Relaxed structures from a DFT study of O on S's site in free-standing monolayer SnS (puckered)

They can include metastable forms and reference structures, such as a clean host or a free molecule. Learned potentials proposed many of the starting structures, and made any amorphous part.

A slab (OS49Sn50, charge -2), relaxed in HSE06:
100
Lattice="19.8228 0 0 0 22.1929 0 0 0 19" pbc="T T F"
Sn 3.949 13.259 7.836
Sn 7.941 13.26 7.831
Sn 3.928 17.748 7.821
Sn 7.875 17.678 7.787
Sn 11.804 17.661 7.77
Sn 15.788 17.75 7.805
Sn 19.801 17.745 7.782
Sn 11.913 13.317 7.864
Sn 15.838 13.33 7.886
Sn 19.784 13.304 7.871
Sn 15.709 22.043 7.942
Sn 3.896 22.19 7.943
Sn 7.867 0.052 7.975
Sn 3.957 4.523 8.038
Sn 11.973 8.784 8.043
Sn 19.778 8.832 8.035
Sn 3.961 8.899 7.962
Sn 8.016 8.891 7.963
Sn 11.816 22.154 7.96
Sn 7.901 4.438 8.12
Sn 15.895 8.783 8.096
S 9.8 15.888 8.141
S 13.77 15.933 8.147
S 17.661 20.236 8.081
Sn 19.648 22.051 8.07
Sn 19.802 4.257 8.213
Sn 11.988 4.396 8.189
S 5.931 11.516 8.24
S 1.983 15.981 8.153
S 5.894 15.967 8.171
S 17.819 16.02 8.159
S 13.702 20.303 8.179
S 1.969 20.392 8.206
S 5.919 20.463 8.221
S 9.82 20.463 8.242
S 1.946 11.559 8.269
S 9.925 11.552 8.258
S 13.889 11.581 8.308
S 17.809 11.592 8.315
Sn 16.111 4.154 8.418
S 9.969 7.094 8.437
S 1.963 7.182 8.425
S 6.003 7.226 8.36
S 5.874 2.741 8.478
S 9.908 2.721 8.462
S 2.068 2.751 8.527
S 13.937 7.04 8.507
S 13.955 2.626 8.589
S 17.849 7.087 8.564
S 18.097 2.447 8.993
O 19.39 21.783 10.111
S 3.943 13.789 10.331
S 7.883 13.757 10.329
S 11.745 18.076 10.263
S 15.744 18.092 10.3
S 0.013 18.186 10.278
S 3.941 18.199 10.339
S 7.86 18.159 10.29
S 11.856 13.823 10.357
S 15.84 13.905 10.371
S 19.802 13.858 10.359
S 15.673 -0.001 10.456
S 3.9 0.276 10.473
S 11.803 0.347 10.497
S 7.843 0.441 10.499
S 4.033 5.123 10.528
S 3.962 9.434 10.46
S 7.97 9.434 10.458
S 11.923 9.419 10.515
S 19.806 9.451 10.52
S 7.923 4.966 10.616
S 15.858 9.43 10.57
S 11.919 4.889 10.691
S 0.117 4.953 10.699
Sn 5.932 15.512 10.693
Sn 1.963 15.582 10.681
Sn 9.895 15.551 10.684
Sn 13.862 15.684 10.693
Sn 17.813 15.665 10.694
Sn 9.865 19.839 10.734
Sn 1.945 19.938 10.709
Sn 5.902 19.949 10.727
Sn 13.915 19.908 10.731
Sn 17.987 20.204 10.671
S 15.916 4.886 10.848
Sn 1.979 11.18 10.803
Sn 5.97 11.167 10.774
Sn 9.945 11.189 10.79
Sn 13.879 11.184 10.836
Sn 17.831 11.191 10.844
Sn 9.845 2.101 10.937
Sn 5.991 6.808 10.892
Sn 13.941 1.846 11.021
Sn 5.703 2.119 10.962
Sn 9.936 6.647 10.96
Sn 13.925 6.608 11.037
Sn 2.028 6.767 10.957
Sn 2.123 2.327 11.054
Sn 17.918 6.614 11.089
Sn 19.049 1.394 11.23

A slab (OS49Sn50, charge -2), relaxed in HSE06:
100
Lattice="19.8228 0 0 0 22.1929 0 0 0 19" pbc="T T F"
Sn 3.971 13.254 7.837
Sn 7.962 13.255 7.828
Sn 0.003 17.741 7.784
Sn 3.951 17.744 7.823
Sn 7.897 17.672 7.789
Sn 11.826 17.653 7.77
Sn 15.811 17.744 7.805
Sn 3.918 -0.001 7.94
Sn 11.935 13.313 7.864
Sn 15.863 13.324 7.886
Sn 19.81 13.3 7.874
Sn 15.73 22.033 7.936
Sn 7.889 0.044 7.967
Sn 3.978 4.512 8.032
Sn 11.999 8.782 8.036
Sn 19.804 8.826 8.036
Sn 3.984 8.892 7.96
Sn 8.039 8.888 7.956
Sn 11.837 22.147 7.955
Sn 7.927 4.432 8.105
Sn 15.922 8.78 8.094
S 9.821 15.882 8.143
S 13.792 15.926 8.147
S 17.682 20.229 8.075
Sn 19.673 22.047 8.063
Sn 0.005 4.248 8.211
Sn 12.015 4.391 8.178
S 5.951 11.509 8.238
S 2.006 15.976 8.157
S 5.914 15.962 8.174
S 17.843 16.016 8.16
S 13.724 20.294 8.175
S 1.992 20.391 8.2
S 5.94 20.461 8.22
S 9.842 20.456 8.242
S 9.947 11.547 8.254
S 1.969 11.553 8.272
S 13.914 11.577 8.306
S 17.836 11.587 8.317
S 9.935 2.717 8.449
Sn 16.137 4.144 8.415
S 9.995 7.092 8.426
S 1.988 7.174 8.424
S 6.026 7.22 8.352
S 2.089 2.741 8.533
S 5.903 2.734 8.464
S 13.963 7.038 8.501
S 13.979 2.62 8.581
S 17.874 7.082 8.563
S 18.124 2.439 8.999
O 19.418 21.77 10.103
S 7.904 13.75 10.327
S 3.966 13.783 10.334
S 11.768 18.07 10.263
S 15.765 18.084 10.301
S 0.034 18.184 10.28
S 3.961 18.202 10.34
S 7.881 18.155 10.291
S 11.877 13.815 10.356
S 0.004 13.853 10.362
S 15.864 13.901 10.371
S 3.926 0.284 10.469
S 11.826 0.344 10.49
S 7.869 0.44 10.492
S 4.061 5.11 10.521
S 0.008 9.443 10.523
S 3.986 9.425 10.459
S 7.993 9.425 10.452
S 11.947 9.413 10.509
S 15.691 22.185 10.451
S 7.951 4.961 10.601
S 15.882 9.423 10.569
S 0.141 4.946 10.696
S 11.944 4.884 10.68
Sn 5.956 15.504 10.695
Sn 9.919 15.544 10.685
Sn 1.988 15.576 10.684
Sn 13.886 15.681 10.693
Sn 17.837 15.659 10.695
Sn 9.889 19.832 10.734
Sn 1.963 19.945 10.704
Sn 5.925 19.947 10.727
Sn 13.937 19.903 10.727
Sn 18.008 20.2 10.665
S 15.938 4.881 10.843
Sn 2.005 11.17 10.805
Sn 5.995 11.158 10.772
Sn 9.968 11.182 10.786
Sn 13.903 11.178 10.834
Sn 17.855 11.183 10.846
Sn 9.871 2.104 10.926
Sn 9.962 6.643 10.949
Sn 6.017 6.798 10.884
Sn 13.959 1.844 11.014
Sn 5.74 2.115 10.95
Sn 13.95 6.604 11.03
Sn 2.055 6.754 10.955
Sn 2.142 2.332 11.065
Sn 17.943 6.608 11.086
Sn 19.078 1.377 11.23

A slab (OS49Sn50, charge -1, net moment 1 μB), relaxed in HSE06:
100
Lattice="19.8228 0 0 0 22.1929 0 0 0 19" pbc="T T F"
Sn 0.03 0.038 7.934
Sn 0.184 17.845 7.948
Sn 15.661 21.96 7.906
Sn 19.746 4.211 8.004
Sn 15.934 17.803 8.032
Sn 8.007 0.045 8.089
Sn 4.13 0.178 8.066
Sn 15.799 4.403 8.056
Sn 11.937 4.503 8.106
Sn 19.772 8.824 8.114
Sn 15.895 8.907 8.126
Sn 0.065 13.313 8.085
Sn 15.994 13.465 8.122
Sn 11.744 17.577 8.136
Sn 4.051 17.791 8.096
Sn 11.825 22.156 8.074
Sn 4.085 4.536 8.153
Sn 8.121 4.622 8.153
Sn 3.878 8.688 8.164
Sn 8.049 9.004 8.224
Sn 12.059 9.05 8.201
Sn 7.826 13.149 8.222
Sn 3.961 13.244 8.163
Sn 11.981 13.438 8.208
Sn 7.916 17.716 8.163
S 17.426 19.975 8.196
S 17.725 2.58 8.25
S 13.834 2.667 8.387
S 2.076 16.059 8.446
S 18.031 16.183 8.394
S 13.707 20.281 8.393
S 2.143 20.683 8.401
S 1.543 2.176 8.471
S 9.981 2.755 8.496
S 6.14 2.915 8.496
S 5.58 6.677 8.538
S 1.86 7.044 8.472
S 17.809 7.099 8.451
S 13.937 7.19 8.536
S 1.974 11.525 8.496
S 17.896 11.642 8.498
S 14.037 11.767 8.539
S 13.495 15.594 8.509
S 5.914 15.993 8.54
S 9.87 20.396 8.469
S 6.006 20.525 8.471
S 10.092 7.34 8.563
S 9.556 11.155 8.58
S 5.836 11.441 8.588
S 9.768 15.854 8.563
O 19.09 22.117 9.89
S 15.787 0.335 10.411
S 0.159 18.489 10.422
S 19.694 4.742 10.527
S 11.91 0.445 10.587
S 8 0.544 10.605
S 4.137 0.67 10.592
Sn 18.08 1.668 10.64
S 15.866 4.808 10.588
S 11.985 4.95 10.633
S 19.789 9.294 10.638
S 15.943 9.403 10.638
S 0.07 13.843 10.59
S 16.06 14.031 10.629
S 15.564 17.842 10.568
S 11.778 18.147 10.639
S 3.986 18.355 10.615
Sn 18.077 20.349 10.646
S 3.549 4.445 10.667
S 8.118 5.103 10.679
S 7.555 8.913 10.737
S 3.817 9.2 10.682
S 12.091 9.565 10.72
S 11.544 13.378 10.733
S 7.772 13.698 10.734
S 3.908 13.757 10.679
S 7.886 18.234 10.671
Sn 13.938 2.156 10.895
Sn 18.045 15.741 10.928
Sn 13.813 19.803 10.922
Sn 2.111 20.157 10.895
Sn 10.006 2.225 11.003
Sn 2.068 2.306 10.965
Sn 6.105 2.361 11.004
Sn 1.811 6.468 10.978
Sn 14.006 6.614 11.036
Sn 17.833 6.559 10.958
Sn 1.92 11.057 11.015
Sn 17.925 11.134 11.015
Sn 2.012 15.595 10.965
Sn 14.046 15.705 11.007
Sn 9.874 19.942 10.997
Sn 5.982 20.061 10.99
Sn 6.055 6.753 11.055
Sn 10.104 6.771 11.067
Sn 5.792 10.884 11.094
Sn 10.052 11.212 11.092
Sn 14.089 11.245 11.053
Sn 9.789 15.342 11.08
Sn 5.854 15.5 11.056

A slab (OS49Sn50, charge +2), relaxed in rev-vdW-DF2:
100
Lattice="20.2639 0 0 0 21.2164 0 0 0 19" pbc="T T F"
S 17.972 19.221 7.579
Sn 0.127 0.129 7.882
Sn 16.021 0.134 7.959
Sn 0.041 16.971 8.019
Sn 16.2 16.985 7.961
Sn 12.053 0.117 8.223
Sn 4.151 0.195 8.218
Sn 12.086 16.984 8.239
Sn 8.109 0.075 8.281
Sn 0.021 4.281 8.26
Sn 16.264 4.343 8.321
Sn 0.013 8.54 8.347
Sn 16.258 8.53 8.329
Sn 0.026 12.733 8.277
Sn 16.237 12.755 8.253
Sn 8.063 17.041 8.326
Sn 4.042 17.095 8.308
Sn 12.183 4.334 8.367
Sn 4.17 4.441 8.421
Sn 8.168 4.419 8.363
Sn 4.025 8.557 8.409
Sn 12.268 8.6 8.412
Sn 4.064 12.786 8.411
Sn 8.066 12.801 8.436
Sn 12.214 12.852 8.381
S 2.107 19.608 8.415
S 18.257 2.511 8.46
Sn 8.231 8.652 8.517
S 18.265 15.267 8.459
S 14.11 19.562 8.481
S 14.264 2.434 8.642
S 14.025 15.075 8.644
S 6.167 2.637 8.75
S 10.14 2.584 8.746
S 18.248 6.733 8.727
S 18.245 10.973 8.715
S 10.091 15.235 8.74
S 2 15.272 8.703
S 6.072 19.522 8.673
S 10.103 19.482 8.664
S 1.701 2.193 8.78
S 5.896 6.56 8.817
S 2.046 6.783 8.783
S 10.248 6.77 8.816
S 14.203 6.754 8.783
S 9.97 10.86 8.824
S 2.052 10.974 8.766
S 14.195 11.032 8.752
S 6.014 15.279 8.785
S 6.088 10.99 8.853
O 19.611 20.975 9.887
Sn 18.222 19.343 9.985
S 16.361 17.561 10.528
S 16.6 -0.002 10.612
S 20.038 17.732 10.585
S 12.151 0.416 10.817
S 4.129 0.471 10.821
Sn 18.78 1.564 10.815
S 16.243 13.201 10.814
S 20.225 13.155 10.835
S 12.205 17.401 10.795
S 8.118 0.38 10.862
S 16.265 4.56 10.906
S 20.258 4.619 10.852
S 16.232 8.868 10.905
S 20.252 8.866 10.926
S 8.078 17.39 10.897
S 3.878 17.56 10.872
S 3.815 4.373 11.004
S 12.325 4.484 10.976
S 8.181 4.705 10.972
S 4.043 8.895 10.999
S 12.216 8.948 10.998
S 12.063 13.051 10.982
S 4 13.159 10.993
S 8.068 13.207 11.01
Sn 1.966 19.446 10.983
S 8.002 8.661 11.106
Sn 18.224 15.031 11.082
Sn 14.189 19.223 11.068
Sn 14.069 2.32 11.202
Sn 14.133 14.873 11.207
Sn 10.134 19.169 11.244
Sn 6.167 2.219 11.309
Sn 10.122 2.167 11.307
Sn 2.168 2.297 11.32
Sn 1.941 6.386 11.349
Sn 18.267 6.364 11.314
Sn 1.996 10.669 11.349
Sn 14.278 10.692 11.337
Sn 18.26 10.676 11.302
Sn 1.992 14.907 11.271
Sn 10.074 14.991 11.327
Sn 6.035 19.231 11.262
Sn 10.197 6.446 11.375
Sn 14.349 6.39 11.351
Sn 6.19 6.512 11.384
Sn 6.038 10.637 11.421
Sn 10.248 10.732 11.384
Sn 6.061 14.984 11.357

A slab (OS49Sn50, charge +1, net moment 1 μB), relaxed in r2SCAN+rVV10:
100
Lattice="19.7938 0 0 0 21.7673 0 0 0 19" pbc="T T F"
Sn 0.001 4.381 7.916
Sn 3.98 4.367 8.018
Sn 15.814 4.369 8.017
Sn 0 8.742 8.038
Sn -0.001 17.394 8.022
Sn 3.946 21.756 8.032
Sn 15.847 21.756 8.03
Sn 7.913 0.017 8.1
Sn 11.881 0.017 8.101
Sn 0 0.161 8.066
Sn 7.918 4.33 8.05
Sn 11.876 4.332 8.051
Sn 3.973 8.735 8.052
Sn 7.922 8.717 8.086
Sn 11.871 8.719 8.088
Sn 15.82 8.736 8.054
Sn -0.001 13.066 8.085
Sn 3.972 13.073 8.096
Sn 7.922 13.089 8.125
Sn 11.87 13.09 8.128
Sn 15.821 13.074 8.1
Sn 3.939 17.438 8.074
Sn 7.915 17.449 8.081
Sn 11.879 17.449 8.082
Sn 15.854 17.437 8.075
S 1.983 2.643 8.358
S 17.812 2.644 8.355
S 1.987 7.004 8.432
S 17.805 7.005 8.432
S 5.927 2.602 8.477
S 9.898 2.599 8.508
S 13.867 2.603 8.474
S 5.942 6.981 8.477
S 9.897 6.97 8.488
S 13.85 6.983 8.478
S 1.988 11.342 8.517
S 5.957 11.345 8.545
S 13.836 11.346 8.548
S 17.804 11.343 8.518
S 1.986 15.664 8.485
S 5.913 15.726 8.524
S 9.897 15.708 8.529
S 13.88 15.725 8.525
S 17.807 15.664 8.486
S 5.931 20.039 8.499
S 13.863 20.039 8.5
S 1.906 20.11 8.496
S 9.897 20.056 8.525
S 17.887 20.11 8.496
S 9.896 11.362 8.557
O 0.001 0.811 10.086
S 3.893 0.438 10.545
S 15.904 0.441 10.543
S -0.002 4.797 10.463
S 7.891 0.457 10.624
S 11.904 0.458 10.624
S 3.933 4.769 10.562
S 7.906 4.782 10.585
S 11.888 4.783 10.586
S 15.858 4.772 10.561
S 0 9.142 10.58
S 3.96 9.137 10.597
S 7.923 9.131 10.628
S 11.869 9.132 10.629
S 15.833 9.137 10.598
S 0 13.51 10.618
S 3.962 13.518 10.63
S 15.831 13.518 10.633
S 0 17.82 10.556
S 3.899 17.923 10.619
S 7.901 17.9 10.617
S 11.894 17.9 10.619
S 15.894 17.922 10.62
S 7.911 13.554 10.658
S 11.881 13.554 10.661
Sn 1.69 1.979 10.835
Sn 18.107 1.979 10.831
Sn 5.86 2.185 11.018
Sn 13.935 2.187 11.015
Sn 1.966 6.51 10.954
Sn 5.91 6.502 11.001
Sn 9.896 6.511 11.012
Sn 13.882 6.504 11.002
Sn 17.827 6.511 10.954
Sn 1.98 10.867 11.048
Sn 1.973 15.251 11.022
Sn 17.821 15.251 11.023
Sn 1.932 19.604 11.007
Sn 5.918 19.648 11.043
Sn 13.876 19.649 11.044
Sn 17.861 19.604 11.006
Sn 9.897 2.176 11.051
Sn 5.936 10.863 11.072
Sn 9.895 10.864 11.084
Sn 13.857 10.864 11.075
Sn 17.814 10.866 11.05
Sn 5.928 15.267 11.051
Sn 9.895 15.296 11.058
Sn 13.864 15.268 11.054
Sn 9.897 19.619 11.064

A slab (OS49Sn50, charge +1, net moment 1 μB), relaxed in rev-vdW-DF2:
100
Lattice="20.2639 0 0 0 21.2164 0 0 0 19" pbc="T T F"
Sn 0.103 17.037 7.947
Sn 16.129 21.168 7.895
Sn -0.002 0.097 8.013
Sn 8.118 0.085 8.04
Sn 12.128 0.056 8.005
Sn 12.093 16.939 8.031
Sn 16.294 17.049 7.989
Sn 4.1 0.154 8.05
Sn 20.234 4.233 8.058
Sn 12.191 4.328 8.076
Sn 16.205 4.314 8.075
Sn 8.185 4.394 8.109
Sn 4.012 8.48 8.122
Sn 20.258 8.53 8.088
Sn 8.205 8.641 8.141
Sn 12.245 8.615 8.1
Sn 16.245 8.557 8.066
Sn 8.047 12.727 8.14
Sn 0.037 12.794 8.093
Sn 4.042 12.785 8.137
Sn 12.255 12.87 8.121
Sn 16.289 12.852 8.092
Sn 8.08 17.024 8.077
Sn 4.075 17.059 8.082
Sn 4.137 4.376 8.166
S 17.965 19.173 8.209
S 18.198 2.506 8.325
S 14.17 2.515 8.406
S 18.341 15.308 8.429
S 14.115 19.449 8.351
S 10.103 19.482 8.41
S 2.087 19.61 8.432
S 1.708 2.203 8.522
S 6.18 2.624 8.505
S 10.158 2.555 8.474
S 5.818 6.476 8.544
S 1.994 6.74 8.51
S 18.225 6.742 8.47
S 14.213 6.779 8.491
S 10.223 6.855 8.51
S 9.887 10.765 8.516
S 2.023 10.988 8.5
S 6.033 10.979 8.538
S 18.263 11.026 8.485
S 14.272 11.092 8.5
S 13.936 14.992 8.469
S 2.079 15.236 8.475
S 10.063 15.214 8.495
S 6.043 15.256 8.524
S 6.085 19.53 8.453
O 19.617 0.005 10.054
S 16.191 0.336 10.47
S 0.101 17.488 10.492
S 8.15 0.407 10.617
S 12.172 0.372 10.58
S 4.162 0.491 10.632
S 20.205 4.612 10.636
S 16.24 8.903 10.64
S 16.014 17.157 10.565
S 8.095 17.389 10.645
S 12.122 17.367 10.591
S 3.764 4.326 10.745
S 12.207 4.638 10.652
S 16.213 4.579 10.654
S 8.218 4.726 10.686
S 7.875 8.63 10.716
S 4.002 8.862 10.697
S 20.245 8.868 10.666
S 12.256 8.976 10.674
S 11.932 12.891 10.689
S 4.033 13.121 10.708
S 8.055 13.121 10.707
S 0.018 13.153 10.655
S 16.307 13.24 10.653
S 4.043 17.455 10.662
Sn 18.47 19.436 10.737
Sn 18.506 1.731 10.793
Sn 14.175 19.108 10.927
Sn 10.205 2.179 11.04
Sn 14.249 2.159 10.976
Sn 18.221 6.376 11.043
Sn 18.321 15.024 11.018
Sn 14.317 15.053 11.037
Sn 2.098 19.233 10.978
Sn 6.125 19.217 11.021
Sn 10.143 19.171 10.98
Sn 2.137 2.242 11.06
Sn 6.188 2.235 11.07
Sn 1.935 6.346 11.077
Sn 14.258 6.4 11.058
Sn 6.215 6.514 11.101
Sn 10.249 6.479 11.076
Sn 6.021 10.596 11.105
Sn 2.005 10.657 11.075
Sn 14.28 10.731 11.072
Sn 18.265 10.678 11.058
Sn 10.261 10.764 11.082
Sn 2.037 14.935 11.055
Sn 6.068 14.906 11.097
Sn 10.096 14.865 11.074

A slab (OS49Sn50), relaxed in r2SCAN+rVV10:
100
Lattice="19.7938 0 0 0 21.7673 0 0 0 19" pbc="T T F"
Sn 0.163 17.492 7.926
Sn 15.708 21.579 7.878
Sn 0.007 0.031 7.958
Sn 7.951 0.041 8.043
Sn 4.07 0.179 8.048
Sn 19.748 4.197 8.029
Sn 15.808 4.336 8.029
Sn 11.918 4.401 8.044
Sn 15.922 17.445 7.988
Sn 11.821 21.733 8.012
Sn 4.043 4.44 8.148
Sn 8.056 4.521 8.109
Sn 15.884 8.737 8.078
Sn 19.766 8.678 8.102
Sn 12.021 8.857 8.134
Sn 7.825 12.913 8.149
Sn 3.937 13.012 8.124
Sn 0.059 13.062 8.059
Sn 11.968 13.16 8.126
Sn 15.966 13.194 8.072
Sn 11.77 17.256 8.051
Sn 7.872 17.392 8.096
Sn 4 17.465 8.072
Sn 3.886 8.568 8.152
Sn 8.019 8.81 8.168
S 17.442 19.594 8.25
S 17.737 2.549 8.302
S 13.83 2.612 8.403
S 17.982 15.824 8.421
S 13.734 19.938 8.393
S 2.106 20.238 8.431
S 9.946 2.694 8.5
S 6.095 2.812 8.525
S 1.893 6.917 8.548
S 13.911 7.034 8.536
S 17.794 6.953 8.492
S 1.972 11.284 8.535
S 17.863 11.385 8.522
S 13.997 11.504 8.535
S 13.505 15.299 8.506
S 9.777 15.607 8.535
S 2.058 15.715 8.48
S 5.893 15.688 8.544
S 9.856 20.016 8.465
S 5.967 20.122 8.496
S 1.539 2.143 8.552
S 5.573 6.552 8.59
S 10.053 7.157 8.563
S 9.554 10.945 8.575
S 5.849 11.244 8.6
O 19.09 21.687 9.941
S 15.783 0.357 10.397
S 0.142 18.079 10.417
S 11.892 0.417 10.537
S 15.55 17.514 10.528
S 7.983 0.503 10.573
S 4.116 0.617 10.59
S 15.839 4.705 10.575
S 19.678 4.699 10.569
S 11.953 4.822 10.584
S 19.76 9.128 10.636
S 15.89 9.212 10.605
S 0.05 13.569 10.574
S 15.998 13.714 10.593
S 11.797 17.816 10.564
S 7.886 17.876 10.618
S 3.967 17.993 10.605
Sn 18.075 1.652 10.705
S 3.561 4.345 10.679
S 8.09 4.956 10.652
S 7.58 8.744 10.698
S 3.857 9.071 10.682
S 12.041 9.331 10.667
S 11.543 13.143 10.657
S 3.924 13.496 10.653
S 7.811 13.461 10.671
Sn 18.053 19.933 10.719
Sn 13.906 2.141 10.926
Sn 13.811 19.481 10.936
Sn 2.077 19.763 10.939
Sn 2.062 2.224 11.047
Sn 9.989 2.191 11.018
Sn 6.094 2.303 11.046
Sn 17.774 6.45 11.017
Sn 13.949 6.494 11.048
Sn 2.005 15.28 11.012
Sn 13.999 15.404 11.022
Sn 17.967 15.423 10.972
Sn 9.88 19.589 11.003
Sn 5.983 19.68 11.029
Sn 1.847 6.353 11.063
Sn 6.063 6.606 11.106
Sn 10.074 6.638 11.082
Sn 5.85 10.72 11.122
Sn 1.932 10.848 11.069
Sn 17.857 10.917 11.053
Sn 10.029 10.999 11.097
Sn 14.014 11.028 11.066
Sn 9.816 15.122 11.065
Sn 5.891 15.224 11.072

A slab (OS49Sn50), relaxed in rev-vdW-DF2:
100
Lattice="20.2639 0 0 0 21.2164 0 0 0 19" pbc="T T F"
Sn 0.098 17.032 7.938
Sn 16.122 21.158 7.91
Sn 12.124 0.041 8.034
Sn 20.255 0.069 7.996
Sn 20.237 4.216 8.034
Sn 12.089 16.94 8.05
Sn 16.284 17.039 7.987
Sn 4.101 0.14 8.058
Sn 8.12 0.07 8.067
Sn 12.182 4.311 8.062
Sn 16.203 4.292 8.056
Sn 8.181 4.378 8.11
Sn 4.007 8.472 8.134
Sn 16.239 8.543 8.073
Sn 20.252 8.523 8.092
Sn 12.242 8.604 8.119
Sn 8.047 12.709 8.129
Sn 0.032 12.768 8.053
Sn 4.045 12.762 8.103
Sn 16.281 12.831 8.058
Sn 12.238 12.852 8.109
Sn 8.078 17.026 8.093
Sn 4.072 17.055 8.08
Sn 4.127 4.357 8.154
Sn 8.193 8.616 8.156
S 17.956 19.155 8.209
S 18.205 2.484 8.29
S 14.161 2.492 8.383
S 18.22 6.729 8.448
S 13.925 14.966 8.442
S 2.074 15.221 8.422
S 18.338 15.291 8.38
S 14.114 19.434 8.364
S 10.098 19.459 8.433
S 2.085 19.589 8.417
S 1.697 2.17 8.502
S 10.147 2.529 8.463
S 6.171 2.604 8.488
S 5.806 6.45 8.535
S 1.991 6.734 8.492
S 10.218 6.84 8.508
S 14.206 6.76 8.478
S 9.877 10.732 8.506
S 2.023 10.958 8.473
S 6.039 10.956 8.525
S 18.255 10.997 8.456
S 14.258 11.072 8.474
S 6.037 15.243 8.491
S 10.059 15.204 8.471
S 6.08 19.512 8.463
O 19.615 21.197 10.034
S 16.196 0.333 10.476
S 0.094 17.462 10.481
S 8.136 0.392 10.638
S 12.168 0.355 10.603
S 4.149 0.476 10.635
S 12.202 4.615 10.639
S 16.216 4.553 10.635
S 20.204 4.597 10.611
S 16.231 8.887 10.641
S 0.015 13.132 10.612
S 16.308 13.22 10.619
S 16.013 17.12 10.562
S 12.127 17.342 10.609
S 3.747 4.302 10.73
S 8.209 4.705 10.687
S 7.86 8.597 10.726
S 4.001 8.846 10.703
S 20.239 8.852 10.662
S 12.253 8.96 10.689
S 11.918 12.87 10.677
S 4.026 13.104 10.674
S 8.049 13.11 10.695
S 4.027 17.432 10.66
S 8.083 17.36 10.66
Sn 18.471 19.421 10.737
Sn 18.512 1.721 10.758
Sn 14.247 2.155 10.948
Sn 14.181 19.09 10.942
Sn 2.118 2.22 11.036
Sn 10.202 2.169 11.025
Sn 14.26 6.375 11.04
Sn 18.219 6.36 11.018
Sn 1.999 10.652 11.047
Sn 14.277 10.727 11.045
Sn 18.259 10.673 11.028
Sn 2.031 14.922 10.996
Sn 10.088 14.858 11.042
Sn 14.311 15.028 11.001
Sn 18.32 15.01 10.964
Sn 10.142 19.149 11.007
Sn 2.086 19.216 10.961
Sn 6.114 19.199 11.032
Sn 6.18 2.227 11.05
Sn 1.928 6.333 11.054
Sn 6.198 6.486 11.089
Sn 10.245 6.458 11.07
Sn 6.02 10.584 11.09
Sn 10.251 10.749 11.069
Sn 6.06 14.897 11.057

A slab (OS49Sn50, charge -1, net moment 1 μB), relaxed in rev-vdW-DF2:
100
Lattice="20.2639 0 0 0 21.2164 0 0 0 19" pbc="T T F"
Sn 0.023 16.969 7.925
Sn -0.002 12.758 8.034
Sn 16.198 12.766 8.035
Sn 12.118 16.974 8.01
Sn 16.19 16.996 7.956
Sn 16.149 21.205 7.99
Sn 20.132 21.169 8.046
Sn 12.133 0.05 8.063
Sn 4.03 0.108 8.073
Sn 8.093 0.072 8.085
Sn 0.001 4.251 8.075
Sn 8.108 4.315 8.137
Sn 12.193 4.287 8.141
Sn -0.001 8.522 8.101
Sn 4.063 8.531 8.091
Sn 8.127 8.54 8.133
Sn 12.177 8.517 8.129
Sn 16.217 8.51 8.117
Sn 8.111 12.748 8.069
Sn 4.068 12.758 8.058
Sn 12.162 12.795 8.075
Sn 4.046 17.049 8.054
Sn 8.082 17.028 8.063
Sn 16.279 4.238 8.203
Sn 4.033 4.303 8.153
S 18.09 19.255 8.156
S 18.251 15.214 8.332
S 14.131 19.425 8.344
S 10.061 10.906 8.445
S 2.028 10.969 8.434
S 14.182 10.975 8.447
S 18.227 10.971 8.43
S 14.064 15.105 8.358
S 2.064 15.18 8.364
S 6.041 15.244 8.432
S 10.072 15.188 8.413
S 2.01 19.51 8.37
S 6.055 19.493 8.43
S 10.103 19.478 8.419
S 1.955 2.429 8.5
S 6.068 2.522 8.493
S 10.129 2.502 8.481
S 14.211 2.473 8.469
S 18.323 2.453 8.53
S 6.032 6.683 8.48
S 10.154 6.718 8.504
S 14.199 6.705 8.507
S 18.237 6.728 8.503
S 2.031 6.757 8.491
S 6.083 10.943 8.465
O 19.725 21.077 10.12
S 16.137 17.231 10.506
S 0.043 17.329 10.469
S 16.232 0.234 10.552
S 12.17 0.341 10.631
S 4.021 0.39 10.647
S 0.023 4.642 10.649
S 4.05 13.1 10.617
S 8.076 13.111 10.631
S 12.094 13.054 10.634
S 16.224 13.149 10.586
S 20.255 13.122 10.585
S 12.134 17.317 10.562
S 3.992 17.4 10.627
S 8.079 17.356 10.622
S 8.092 0.365 10.653
S 3.961 4.55 10.731
S 8.106 4.624 10.705
S 12.182 4.579 10.709
S 8.066 8.797 10.7
S 4.043 8.876 10.656
S 12.165 8.885 10.686
S 16.211 8.877 10.674
S 20.256 8.888 10.66
Sn 18.41 19.338 10.748
S 16.238 4.572 10.759
Sn 2.014 14.924 10.938
Sn 14.219 14.986 10.933
Sn 18.235 14.978 10.915
Sn 14.275 19.125 10.924
Sn 1.992 19.176 10.914
Sn 18.876 1.675 10.955
Sn 10.167 2.139 11.034
Sn 14.305 2.063 11.016
Sn 6.075 6.422 11.041
Sn 6.08 10.644 11.032
Sn 2.024 10.687 11.005
Sn 10.142 10.674 11.013
Sn 14.189 10.689 11.017
Sn 18.235 10.693 11.002
Sn 6.075 14.896 10.994
Sn 10.142 14.897 10.986
Sn 10.154 19.117 10.982
Sn 6.067 19.182 10.993
Sn 6.055 2.152 11.051
Sn 2.002 2.263 11.054
Sn 2.004 6.441 11.057
Sn 10.161 6.391 11.067
Sn 14.238 6.359 11.075
Sn 18.251 6.386 11.068
